Relaxed surfaces of CaCu7O12 (Im-3)

Miller indices refer to the conventional cell with roughly a = 7.3 Å. A slab's termination, or an adsorbate's site, needn't be the most stable one. Unless it was free, the lattice is the bulk crystal's, which may come from another functional.

A (110) slab with O added as an adsorbate (4 Ca, 28 Cu and 49 O atoms), relaxed in RPBE with the first 40 atoms held:
81
Lattice="7.4041 0 0 0 10.4709 0 0 0 24.7597" pbc="T T F"
O 1.33 1.582 6.38
O 6.075 1.582 6.38
O 2.373 6.818 6.38
O 5.032 6.818 6.38
O 3.702 4.317 6.9
O 0 9.552 6.9
O 3.702 0.651 7.095
O 0 5.886 7.095
Cu 3.702 2.492 7.226
Cu 0 2.559 7.231
Cu 1.937 5.214 7.203
Cu 5.467 5.214 7.203
Cu 0 7.728 7.226
Cu 3.702 7.795 7.231
Cu 1.765 10.449 7.203
Cu 5.639 10.449 7.203
O 1.266 3.66 8.114
O 6.138 3.66 8.114
O 2.436 8.895 8.114
O 4.968 8.895 8.114
O 1.391 0.927 9.018
O 6.013 0.927 9.018
O 2.311 6.162 9.018
O 5.093 6.162 9.018
O 3.702 2.527 9.135
O 0 7.763 9.135
Cu 0 0 9.866
Ca 3.702 0 9.866
Cu 1.851 2.618 9.866
Cu 5.553 2.618 9.866
Ca 0 5.235 9.866
Cu 3.702 5.235 9.866
Cu 1.851 7.853 9.866
Cu 5.553 7.853 9.866
O 0 2.708 10.598
O 3.702 7.944 10.598
O 2.304 4.338 10.764
O 5.1 4.338 10.764
O 1.398 9.573 10.764
O 6.006 9.573 10.764
O 2.43 1.654 11.629
O 4.974 1.654 11.629
O 1.261 6.908 11.601
O 6.143 6.908 11.601
O 0 4.608 12.289
Cu 1.827 0.073 12.51
Cu 5.577 0.073 12.51
Cu 0 2.737 12.49
Cu 3.702 2.756 12.503
Cu 1.847 5.313 12.524
Cu 5.557 5.313 12.524
Cu 0 8.006 12.494
O 3.702 9.836 12.511
O 3.702 6.049 12.576
Cu 3.702 7.92 12.559
O 0 0.884 12.87
O 2.448 3.749 13.438
O 4.956 3.749 13.438
O 1.285 9.011 13.452
O 6.119 9.011 13.452
O 0 3.226 14.347
O 1.43 6.117 14.519
O 5.974 6.117 14.519
O 3.702 7.619 14.55
Ca 3.702 5.151 15.033
Cu 1.828 7.823 15.188
Cu 5.576 7.823 15.188
Ca 0 10.275 15.243
O 0 2.378 15.436
Cu 0 5.262 15.477
O 2.27 1.048 15.621
O 5.134 1.048 15.621
O 0 8.03 15.879
Cu 3.702 10.39 15.931
Cu 1.955 2.765 16.09
Cu 5.449 2.765 16.09
O 2.266 9.255 16.248
O 5.138 9.255 16.248
O 1.42 4.505 16.445
O 5.984 4.505 16.445
O 3.702 3.314 16.504

A (110) slab with O added as an adsorbate (4 Ca, 28 Cu and 49 O atoms), relaxed in RPBE with the first 40 atoms held:
81
Lattice="7.4041 0 0 0 10.4709 0 0 0 24.7597" pbc="T T F"
O 1.33 1.582 6.38
O 6.075 1.582 6.38
O 2.373 6.818 6.38
O 5.032 6.818 6.38
O 3.702 4.317 6.9
O 0 9.552 6.9
O 3.702 0.651 7.095
O 0 5.886 7.095
Cu 3.702 2.492 7.226
Cu 0 2.559 7.231
Cu 1.937 5.214 7.203
Cu 5.467 5.214 7.203
Cu 0 7.728 7.226
Cu 3.702 7.795 7.231
Cu 1.765 10.449 7.203
Cu 5.639 10.449 7.203
O 1.266 3.66 8.114
O 6.138 3.66 8.114
O 2.436 8.895 8.114
O 4.968 8.895 8.114
O 1.391 0.927 9.018
O 6.013 0.927 9.018
O 2.311 6.162 9.018
O 5.093 6.162 9.018
O 3.702 2.527 9.135
O 0 7.763 9.135
Cu 0 0 9.866
Ca 3.702 0 9.866
Cu 1.851 2.618 9.866
Cu 5.553 2.618 9.866
Ca 0 5.235 9.866
Cu 3.702 5.235 9.866
Cu 1.851 7.853 9.866
Cu 5.553 7.853 9.866
O 0 2.708 10.598
O 3.702 7.944 10.598
O 2.304 4.338 10.764
O 5.1 4.338 10.764
O 1.398 9.573 10.764
O 6.006 9.573 10.764
O 2.429 1.621 11.546
O 4.935 1.609 11.53
O 1.242 6.818 11.547
O 6.142 6.844 11.511
Cu 3.69 2.687 12.439
Cu 7.396 7.905 12.419
Cu 1.862 -0.001 12.491
Cu 5.544 0.034 12.495
Cu 0.011 2.619 12.549
O 0.009 4.506 12.466
Cu 1.824 5.248 12.528
Cu 5.56 5.259 12.472
Cu 3.682 7.843 12.526
O 3.714 9.726 12.465
O 7.398 0.748 12.597
O 3.668 5.972 12.572
O 2.409 3.663 13.443
O 4.995 3.656 13.365
O 1.282 8.854 13.371
O 6.12 8.904 13.364
O 2.302 0.783 14.329
O 5.945 6.152 14.35
O 5.164 0.861 14.489
O 0.028 2.422 14.526
O 3.68 7.583 14.503
O 1.434 6.035 14.647
Ca 3.796 5.107 14.936
Ca 0.003 10.295 14.98
Cu 1.964 2.482 15.118
Cu 5.496 2.612 15.126
Cu 1.791 7.809 15.149
Cu 5.563 7.854 15.09
Cu 3.707 10.305 15.187
Cu 7.24 5.232 15.362
O 3.685 2.845 15.809
O 7.374 8.072 15.823
O 5.845 4.218 16.031
O 2.281 9.389 15.979
O 5.087 9.375 16.021
O 1.093 4.591 16.697
O 1.28 3.308 16.774

A (110) slab with OH added as an adsorbate (4 Ca, 28 Cu, 1 H and 49 O atoms), relaxed in RPBE with the first 40 atoms held:
82
Lattice="7.4041 0 0 0 10.4709 0 0 0 24.7597" pbc="T T F"
O 1.395 4.129 6.25
O 6.009 4.129 6.25
O 2.307 9.365 6.25
O 5.097 9.365 6.25
O 3.702 2.833 6.44
O 0 8.069 6.44
Cu 0 5.095 7.022
Cu 3.702 10.33 7.022
Cu 1.891 2.586 7.146
Cu 5.513 2.586 7.146
Cu 1.811 7.822 7.146
Cu 5.593 7.822 7.146
Ca 3.702 5.057 7.264
Ca 0 10.292 7.264
O 2.267 0.85 7.789
O 5.137 0.85 7.789
O 0 2.338 7.777
O 1.435 6.086 7.789
O 5.969 6.086 7.789
O 3.702 7.573 7.777
O 2.413 3.629 8.868
O 4.991 3.629 8.868
O 1.289 8.864 8.868
O 6.115 8.864 8.868
O 0 0.731 9.685
O 3.702 5.967 9.685
Cu 1.851 0 9.776
Cu 5.553 0 9.776
Cu 0 2.618 9.776
Cu 3.702 2.618 9.776
Cu 1.851 5.235 9.776
Cu 5.553 5.235 9.776
Cu 0 7.853 9.776
Cu 3.702 7.853 9.776
O 0 4.504 9.866
O 3.702 9.74 9.866
O 2.432 1.629 10.764
O 4.972 1.629 10.764
O 1.27 6.865 10.764
O 6.134 6.865 10.764
O 2.299 4.354 11.585
O 5.132 4.351 11.636
O 1.42 9.586 11.597
O 5.981 9.557 11.617
O 7.388 2.784 11.683
O 3.721 8.013 11.689
Ca 3.699 0.053 12.386
Cu 7.395 0.052 12.392
Cu 1.841 2.656 12.396
Cu 3.709 5.303 12.415
Ca 7.403 5.283 12.376
Cu 1.862 7.887 12.399
Cu 5.541 2.636 12.451
Cu 5.56 7.867 12.456
O 1.344 1.014 13.245
O 3.681 2.474 13.174
O 2.329 6.247 13.247
O 0.015 7.696 13.178
O 5.99 0.938 13.262
O 5.062 6.218 13.348
O 1.161 3.757 14.133
O 2.509 8.967 14.148
O 5.985 3.481 14.38
O 5.141 8.771 14.448
Cu 1.895 0.01 15.125
Cu 3.462 2.497 15.075
Cu 0.084 2.565 15.093
Cu 5.427 5.139 15.129
Cu 1.803 5.249 15.102
Cu 0.165 7.744 15.068
Cu 3.638 7.853 15.101
Cu 5.736 10.447 15.125
O 3.741 0.662 15.199
O 7.343 5.895 15.246
O 3.526 4.344 15.383
O 0.171 9.576 15.4
O 1.578 1.727 15.888
O 2.244 6.915 15.948
O 6.34 1.457 16.006
O 4.875 6.743 16.197
H 3.271 6.456 17.12
O 4.255 6.379 17.414

A (110) slab with H added as an adsorbate (4 Ca, 28 Cu, 1 H and 48 O atoms), relaxed in RPBE with the first 54 atoms held:
81
Lattice="7.4041 0 0 0 10.4709 0 0 0 24.7597" pbc="T T F"
O 1.395 4.129 6.25
O 6.009 4.129 6.25
O 2.307 9.365 6.25
O 5.097 9.365 6.25
O 3.702 2.833 6.44
O 0 8.069 6.44
Cu 0 5.095 7.022
Cu 3.702 10.33 7.022
Cu 1.891 2.586 7.146
Cu 5.513 2.586 7.146
Cu 1.811 7.822 7.146
Cu 5.593 7.822 7.146
Ca 3.702 5.057 7.264
Ca 0 10.292 7.264
O 2.267 0.85 7.789
O 5.137 0.85 7.789
O 0 2.338 7.777
O 1.435 6.086 7.789
O 5.969 6.086 7.789
O 3.702 7.573 7.777
O 2.413 3.629 8.868
O 4.991 3.629 8.868
O 1.289 8.864 8.868
O 6.115 8.864 8.868
O 0 0.731 9.685
O 3.702 5.967 9.685
Cu 1.851 0 9.776
Cu 5.553 0 9.776
Cu 0 2.618 9.776
Cu 3.702 2.618 9.776
Cu 1.851 5.235 9.776
Cu 5.553 5.235 9.776
Cu 0 7.853 9.776
Cu 3.702 7.853 9.776
O 0 4.504 9.866
O 3.702 9.74 9.866
O 2.432 1.629 10.764
O 4.972 1.629 10.764
O 1.27 6.865 10.764
O 6.134 6.865 10.764
O 2.304 4.338 11.495
O 5.1 4.338 11.495
O 1.398 9.573 11.495
O 6.006 9.573 11.495
O 0 2.708 11.662
O 3.702 7.944 11.662
Cu 0 0 12.393
Ca 3.702 0 12.393
Cu 1.851 2.618 12.393
Cu 5.553 2.618 12.393
Ca 0 5.235 12.393
Cu 3.702 5.235 12.393
Cu 1.851 7.853 12.393
Cu 5.553 7.853 12.393
O 6.027 0.942 13.242
O 3.704 2.481 13.15
O 0.006 7.718 13.16
O 1.378 0.921 13.273
O 2.287 6.12 13.252
O 5.064 6.182 13.25
O 6.214 3.703 14.094
O 4.943 8.921 14.096
O 2.396 8.798 14.177
O 1.398 3.528 14.313
Cu 3.973 2.457 15.04
Cu 2.053 5.177 15.049
Cu 3.786 7.779 15.02
O 3.675 0.612 15.135
Cu 7.328 2.589 15.072
Cu 5.579 5.212 15.097
O 7.401 5.866 15.145
Cu 7.127 7.697 15.053
Cu 1.715 10.36 15.052
Cu 5.542 10.456 15.063
O 3.898 4.289 15.39
O 7.259 9.536 15.384
O 5.852 1.711 15.868
O 2.594 6.695 15.909
O 5.247 6.925 15.88
O 1.094 1.457 16.108
H 0.485 1.088 16.778

A (110) slab with H added as an adsorbate (4 Ca, 28 Cu, 1 H and 48 O atoms), relaxed in RPBE with the first 56 atoms held:
81
Lattice="7.4041 0 0 0 10.4709 0 0 0 24.7597" pbc="T T F"
O 1.33 1.582 6.38
O 6.075 1.582 6.38
O 2.373 6.818 6.38
O 5.032 6.818 6.38
O 3.702 4.317 6.9
O 0 9.552 6.9
O 3.702 0.651 7.095
O 0 5.886 7.095
Cu 3.702 2.492 7.226
Cu 0 2.559 7.231
Cu 1.937 5.214 7.203
Cu 5.467 5.214 7.203
Cu 0 7.728 7.226
Cu 3.702 7.795 7.231
Cu 1.765 10.449 7.203
Cu 5.639 10.449 7.203
O 1.266 3.66 8.114
O 6.138 3.66 8.114
O 2.436 8.895 8.114
O 4.968 8.895 8.114
O 1.391 0.927 9.018
O 6.013 0.927 9.018
O 2.311 6.162 9.018
O 5.093 6.162 9.018
O 3.702 2.527 9.135
O 0 7.763 9.135
Cu 0 0 9.866
Ca 3.702 0 9.866
Cu 1.851 2.618 9.866
Cu 5.553 2.618 9.866
Ca 0 5.235 9.866
Cu 3.702 5.235 9.866
Cu 1.851 7.853 9.866
Cu 5.553 7.853 9.866
O 0 2.708 10.598
O 3.702 7.944 10.598
O 2.304 4.338 10.764
O 5.1 4.338 10.764
O 1.398 9.573 10.764
O 6.006 9.573 10.764
O 2.432 1.629 11.495
O 4.972 1.629 11.495
O 1.27 6.865 11.495
O 6.134 6.865 11.495
O 0 4.504 12.393
O 3.702 9.74 12.393
Cu 1.851 0 12.484
Cu 5.553 0 12.484
Cu 0 2.618 12.484
Cu 3.702 2.618 12.484
Cu 1.851 5.235 12.484
Cu 5.553 5.235 12.484
Cu 0 7.853 12.484
Cu 3.702 7.853 12.484
O 0 0.731 12.575
O 3.702 5.967 12.575
O 2.422 3.624 13.419
O 4.981 3.625 13.42
O 1.29 8.863 13.391
O 6.114 8.863 13.391
O 2.25 0.87 14.45
O 5.154 0.87 14.451
O 7.403 2.367 14.467
O 1.433 6.108 14.486
O 5.972 6.108 14.486
O 3.702 7.585 14.49
Ca 3.701 5.1 14.92
Ca 0.001 10.287 14.962
Cu 1.811 2.598 15.132
Cu 5.593 2.599 15.134
Cu 1.813 7.842 15.127
Cu 5.591 7.842 15.127
Cu 3.702 10.357 15.218
Cu 0.001 5.13 15.259
O 0 8.093 15.841
O 3.71 2.79 15.933
O 1.368 4.141 16.034
O 6.04 4.142 16.036
O 2.31 9.396 16.011
O 5.093 9.395 16.011
H 3.724 2.817 16.906

A (110) slab (4 Ca, 28 Cu and 48 O atoms), relaxed in RPBE with the first 54 atoms held:
80
Lattice="7.4041 0 0 0 10.4709 0 0 0 24.7597" pbc="T T F"
O 1.395 4.129 6.25
O 6.009 4.129 6.25
O 2.307 9.365 6.25
O 5.097 9.365 6.25
O 3.702 2.833 6.44
O 0 8.069 6.44
Cu 0 5.095 7.022
Cu 3.702 10.33 7.022
Cu 1.891 2.586 7.146
Cu 5.513 2.586 7.146
Cu 1.811 7.822 7.146
Cu 5.593 7.822 7.146
Ca 3.702 5.057 7.264
Ca 0 10.292 7.264
O 2.267 0.85 7.789
O 5.137 0.85 7.789
O 0 2.338 7.777
O 1.435 6.086 7.789
O 5.969 6.086 7.789
O 3.702 7.573 7.777
O 2.413 3.629 8.868
O 4.991 3.629 8.868
O 1.289 8.864 8.868
O 6.115 8.864 8.868
O 0 0.731 9.685
O 3.702 5.967 9.685
Cu 1.851 0 9.776
Cu 5.553 0 9.776
Cu 0 2.618 9.776
Cu 3.702 2.618 9.776
Cu 1.851 5.235 9.776
Cu 5.553 5.235 9.776
Cu 0 7.853 9.776
Cu 3.702 7.853 9.776
O 0 4.504 9.866
O 3.702 9.74 9.866
O 2.432 1.629 10.764
O 4.972 1.629 10.764
O 1.27 6.865 10.764
O 6.134 6.865 10.764
O 2.304 4.338 11.495
O 5.1 4.338 11.495
O 1.398 9.573 11.495
O 6.006 9.573 11.495
O 0 2.708 11.662
O 3.702 7.944 11.662
Cu 0 0 12.393
Ca 3.702 0 12.393
Cu 1.851 2.618 12.393
Cu 5.553 2.618 12.393
Ca 0 5.235 12.393
Cu 3.702 5.235 12.393
Cu 1.851 7.853 12.393
Cu 5.553 7.853 12.393
O 6.035 0.941 13.245
O 3.716 2.471 13.153
O 5.072 6.177 13.244
O 7.397 7.715 13.155
O 1.405 0.897 13.255
O 2.294 6.129 13.252
O 6.212 3.696 14.099
O 4.9 8.934 14.103
O 2.344 8.796 14.232
O 1.386 3.54 14.264
Cu 7.351 2.543 15.039
Cu 2.039 5.172 15.045
Cu 3.757 7.783 15.036
Cu 1.653 10.399 15.046
Cu 3.933 2.462 15.057
Cu 5.568 5.208 15.083
O 0.001 5.857 15.15
Cu 7.149 7.691 15.053
Cu 5.536 10.448 15.086
O 3.692 0.627 15.174
O 3.876 4.292 15.381
O 7.224 9.521 15.376
O 1.123 1.442 15.928
O 5.886 1.678 15.86
O 2.571 6.688 15.92
O 5.226 6.917 15.858

A (110) slab with OH added as an adsorbate (4 Ca, 28 Cu, 1 H and 49 O atoms), relaxed in RPBE with the first 54 atoms held:
82
Lattice="7.4041 0 0 0 10.4709 0 0 0 24.7597" pbc="T T F"
O 1.395 4.129 6.25
O 6.009 4.129 6.25
O 2.307 9.365 6.25
O 5.097 9.365 6.25
O 3.702 2.833 6.44
O 0 8.069 6.44
Cu 0 5.095 7.022
Cu 3.702 10.33 7.022
Cu 1.891 2.586 7.146
Cu 5.513 2.586 7.146
Cu 1.811 7.822 7.146
Cu 5.593 7.822 7.146
Ca 3.702 5.057 7.264
Ca 0 10.292 7.264
O 2.267 0.85 7.789
O 5.137 0.85 7.789
O 0 2.338 7.777
O 1.435 6.086 7.789
O 5.969 6.086 7.789
O 3.702 7.573 7.777
O 2.413 3.629 8.868
O 4.991 3.629 8.868
O 1.289 8.864 8.868
O 6.115 8.864 8.868
O 0 0.731 9.685
O 3.702 5.967 9.685
Cu 1.851 0 9.776
Cu 5.553 0 9.776
Cu 0 2.618 9.776
Cu 3.702 2.618 9.776
Cu 1.851 5.235 9.776
Cu 5.553 5.235 9.776
Cu 0 7.853 9.776
Cu 3.702 7.853 9.776
O 0 4.504 9.866
O 3.702 9.74 9.866
O 2.432 1.629 10.764
O 4.972 1.629 10.764
O 1.27 6.865 10.764
O 6.134 6.865 10.764
O 2.304 4.338 11.495
O 5.1 4.338 11.495
O 1.398 9.573 11.495
O 6.006 9.573 11.495
O 0 2.708 11.662
O 3.702 7.944 11.662
Cu 0 0 12.393
Ca 3.702 0 12.393
Cu 1.851 2.618 12.393
Cu 5.553 2.618 12.393
Ca 0 5.235 12.393
Cu 3.702 5.235 12.393
Cu 1.851 7.853 12.393
Cu 5.553 7.853 12.393
O 1.363 0.944 13.25
O 5.991 0.887 13.247
O 3.709 2.474 13.16
O 2.322 6.177 13.243
O 0.003 7.7 13.152
O 5.06 6.166 13.306
O 6.134 3.572 14.126
O 1.253 3.683 14.107
O 2.466 8.912 14.098
O 5.084 8.778 14.284
Cu 0.075 2.539 15.013
Cu 0.165 7.702 15.037
Cu 3.642 7.816 15.022
Cu 5.721 10.426 15.047
O 3.686 0.616 15.142
Cu 3.446 2.449 15.052
Cu 5.435 5.096 15.051
Cu 1.858 5.209 15.071
Cu 1.844 10.439 15.091
O 7.381 5.854 15.176
O 3.59 4.288 15.37
O 0.132 9.53 15.379
O 6.246 1.492 15.893
O 1.515 1.674 15.878
O 2.286 6.873 15.923
O 4.916 6.729 16.108
H 3.329 6.462 17.056
O 4.321 6.394 17.343

A (110) slab with Cl added as an adsorbate (4 Ca, 1 Cl, 28 Cu and 48 O atoms), relaxed in RPBE with the first 40 atoms held:
81
Lattice="7.4041 0 0 0 10.4709 0 0 0 24.7597" pbc="T T F"
O 1.395 4.129 6.25
O 6.009 4.129 6.25
O 2.307 9.365 6.25
O 5.097 9.365 6.25
O 3.702 2.833 6.44
O 0 8.069 6.44
Cu 0 5.095 7.022
Cu 3.702 10.33 7.022
Cu 1.891 2.586 7.146
Cu 5.513 2.586 7.146
Cu 1.811 7.822 7.146
Cu 5.593 7.822 7.146
Ca 3.702 5.057 7.264
Ca 0 10.292 7.264
O 2.267 0.85 7.789
O 5.137 0.85 7.789
O 0 2.338 7.777
O 1.435 6.086 7.789
O 5.969 6.086 7.789
O 3.702 7.573 7.777
O 2.413 3.629 8.868
O 4.991 3.629 8.868
O 1.289 8.864 8.868
O 6.115 8.864 8.868
O 0 0.731 9.685
O 3.702 5.967 9.685
Cu 1.851 0 9.776
Cu 5.553 0 9.776
Cu 0 2.618 9.776
Cu 3.702 2.618 9.776
Cu 1.851 5.235 9.776
Cu 5.553 5.235 9.776
Cu 0 7.853 9.776
Cu 3.702 7.853 9.776
O 0 4.504 9.866
O 3.702 9.74 9.866
O 2.432 1.629 10.764
O 4.972 1.629 10.764
O 1.27 6.865 10.764
O 6.134 6.865 10.764
O 2.302 4.349 11.578
O 5.131 4.348 11.629
O 1.417 9.588 11.588
O 5.978 9.555 11.62
O 7.388 2.778 11.681
O 3.721 8.018 11.691
Cu 7.395 0.049 12.394
Ca 3.7 0.053 12.378
Cu 1.844 2.653 12.394
Cu 3.707 5.301 12.406
Ca 7.399 5.286 12.391
Cu 1.86 7.889 12.394
Cu 5.544 2.629 12.456
Cu 5.556 7.865 12.46
O 1.342 1.014 13.246
O 3.69 2.472 13.181
O 2.324 6.241 13.233
O 0.004 7.71 13.174
O 5.987 0.92 13.271
O 5.056 6.217 13.341
O 1.205 3.732 14.133
O 2.544 8.997 14.126
O 6.033 3.5 14.321
O 5.149 8.754 14.496
Cu 1.911 0.01 15.13
Cu 3.452 2.499 15.078
Cu 0.1 2.558 15.079
Cu 5.422 5.125 15.107
Cu 1.816 5.254 15.092
Cu 0.248 7.718 15.073
Cu 3.604 7.873 15.15
Cu 5.757 10.436 15.127
O 3.74 0.669 15.213
O 7.347 5.86 15.171
O 3.545 4.347 15.375
O 0.22 9.559 15.411
O 1.582 1.722 15.902
O 2.106 6.991 15.865
O 6.35 1.456 15.989
O 4.878 6.765 16.194
Cl 4.472 6.427 17.809

A (110) slab with Cl added as an adsorbate (4 Ca, 1 Cl, 28 Cu and 48 O atoms), relaxed in RPBE with the first 40 atoms held:
81
Lattice="7.4041 0 0 0 10.4709 0 0 0 24.7597" pbc="T T F"
O 1.395 4.129 6.25
O 6.009 4.129 6.25
O 2.307 9.365 6.25
O 5.097 9.365 6.25
O 3.702 2.833 6.44
O 0 8.069 6.44
Cu 0 5.095 7.022
Cu 3.702 10.33 7.022
Cu 1.891 2.586 7.146
Cu 5.513 2.586 7.146
Cu 1.811 7.822 7.146
Cu 5.593 7.822 7.146
Ca 3.702 5.057 7.264
Ca 0 10.292 7.264
O 2.267 0.85 7.789
O 5.137 0.85 7.789
O 0 2.338 7.777
O 1.435 6.086 7.789
O 5.969 6.086 7.789
O 3.702 7.573 7.777
O 2.413 3.629 8.868
O 4.991 3.629 8.868
O 1.289 8.864 8.868
O 6.115 8.864 8.868
O 0 0.731 9.685
O 3.702 5.967 9.685
Cu 1.851 0 9.776
Cu 5.553 0 9.776
Cu 0 2.618 9.776
Cu 3.702 2.618 9.776
Cu 1.851 5.235 9.776
Cu 5.553 5.235 9.776
Cu 0 7.853 9.776
Cu 3.702 7.853 9.776
O 0 4.504 9.866
O 3.702 9.74 9.866
O 2.432 1.629 10.764
O 4.972 1.629 10.764
O 1.27 6.865 10.764
O 6.134 6.865 10.764
O 2.272 4.349 11.633
O 5.103 4.351 11.577
O 1.427 9.555 11.627
O 5.987 9.592 11.593
O 0.019 2.779 11.682
O 3.681 8.021 11.696
Cu 0.011 0.051 12.401
Ca 3.703 0.059 12.368
Cu 5.565 2.658 12.395
Ca 0.008 5.294 12.385
Cu 3.698 5.301 12.408
Cu 5.543 7.894 12.399
Cu 1.862 2.63 12.461
Cu 1.845 7.863 12.462
O 6.064 1.021 13.248
O 3.72 2.474 13.181
O 5.085 6.242 13.232
O 7.398 7.717 13.18
O 1.418 0.924 13.278
O 2.351 6.218 13.343
O 6.223 3.749 14.123
O 4.841 9.017 14.132
O 1.4 3.489 14.346
O 2.246 8.756 14.548
Cu 5.478 0.034 15.129
Cu 3.94 2.52 15.081
Cu 7.309 2.569 15.082
Cu 1.972 5.151 15.113
Cu 5.609 5.269 15.082
Cu 7.184 7.741 15.089
O 0.099 5.868 15.18
Cu 3.8 7.89 15.173
Cu 1.648 10.449 15.155
O 3.649 0.69 15.255
O 3.87 4.368 15.35
O 7.176 9.596 15.395
O 5.336 7.012 15.846
O 5.813 1.746 15.891
O 1.036 1.463 16.012
O 2.76 6.638 16.315
Cl 1.733 7.414 17.417
